Relaxed surfaces of BeGeAs2 (I-42d)

Miller indices refer to the conventional cell with roughly a = 5.4 Å, c = 10.8 Å. A slab's termination, or an adsorbate's site, needn't be the most stable one. Unless it was free, the lattice is the bulk crystal's, which may come from another functional.

A (110) slab with H added as an adsorbate (8 As, 4 Be, 4 Ge and 1 H atoms, net moment 1 μB), relaxed in RPBE with the first 8 atoms held:
17
Lattice="6.7516 0 0 -2.2871 6.3524 0 0 0 19.9663" pbc="T T F"
As 0.047 2.459 5.605
As 2.131 5.498 5.613
Ge 6.514 0.09 6.245
Be 2.029 3.368 6.295
As 3.359 2.207 7.643
Be 1.261 6.277 7.648
Ge -1.072 3.102 7.73
As -0.936 5.586 7.903
As 2.383 5.606 9.56
Be -2.202 6.305 9.702
As 0.01 2.217 9.818
Ge 2.356 3.114 9.766
Be 5.389 3.246 11.245
As -1.044 5.425 11.487
Ge 1.271 6.351 11.668
As 3.407 2.485 11.94
H -1.698 5.933 12.769

A (110) slab with H added as an adsorbate (8 As, 4 Be, 4 Ge and 1 H atoms, net moment 1 μB), relaxed in RPBE with the first 8 atoms held:
17
Lattice="6.7516 0 0 -2.2871 6.3524 0 0 0 19.9663" pbc="T T F"
As 0.047 2.459 5.605
As 2.131 5.498 5.613
Ge 6.514 0.09 6.245
Be 2.029 3.368 6.295
As 3.359 2.207 7.643
Be 1.261 6.277 7.648
Ge -1.072 3.102 7.73
As -0.936 5.586 7.903
As 2.373 5.598 9.518
Be -2.222 6.302 9.732
As 0.015 2.218 9.804
Ge 2.364 3.118 9.766
Be 5.4 3.249 11.228
As -1.085 5.425 11.444
Ge 3.471 0.012 11.559
As 3.411 2.464 11.92
H 1.898 5.757 12.803

A (110) slab with H added as an adsorbate (8 As, 4 Be, 4 Ge and 1 H atoms, net moment 1 μB), relaxed in RPBE with the first 8 atoms held:
17
Lattice="6.7516 0 0 -2.2871 6.3524 0 0 0 19.9663" pbc="T T F"
As 0.047 2.459 5.605
As 2.131 5.498 5.613
Ge 6.514 0.09 6.245
Be 2.029 3.368 6.295
As 3.359 2.207 7.643
Be 1.261 6.277 7.648
Ge -1.072 3.102 7.73
As -0.936 5.586 7.903
As 2.386 5.627 9.571
Ge 2.277 3.157 9.659
As -0.001 2.202 9.831
Be -2.143 6.233 9.816
Be -1.23 3.473 11.209
As 3.629 2.285 11.58
Ge 1.061 6.115 11.656
As -1.314 5.548 11.874
H 2.783 2.826 12.731

A (110) slab with H added as an adsorbate (8 As, 4 Be, 4 Ge and 1 H atoms, net moment 1 μB), relaxed in RPBE with the first 8 atoms held:
17
Lattice="6.7516 0 0 -2.2871 6.3524 0 0 0 19.9663" pbc="T T F"
As 0.047 2.459 5.605
As 2.131 5.498 5.613
Ge 6.514 0.09 6.245
Be 2.029 3.368 6.295
As 3.359 2.207 7.643
Be 1.261 6.277 7.648
Ge -1.072 3.102 7.73
As -0.936 5.586 7.903
As 2.39 5.653 9.543
Ge 2.326 3.169 9.73
As 0.018 2.187 9.817
Be -2.146 6.205 9.776
Be 5.346 3.331 11.09
Ge 3.512 0.152 11.612
H -0.391 4.302 11.728
As 3.4 2.638 11.89
As -1.167 5.711 11.896

A (110) slab (8 As, 4 Be and 4 Ge atoms), relaxed in RPBE with the first 8 atoms held:
16
Lattice="6.7516 0 0 -2.2871 6.3524 0 0 0 19.9663" pbc="T T F"
As 0.047 2.459 5.605
As 2.131 5.498 5.613
Ge 6.514 0.09 6.245
Be 2.029 3.368 6.295
As 3.359 2.207 7.643
Be 1.261 6.277 7.648
Ge -1.072 3.102 7.73
As -0.936 5.586 7.903
As 2.439 5.582 9.56
Ge 2.303 3.101 9.737
As -0.018 2.206 9.823
Be -2.118 6.277 9.82
Ge 3.138 0.088 11.219
Be 5.404 3.363 11.174
As 3.421 2.455 11.863
As -1.243 5.493 11.854
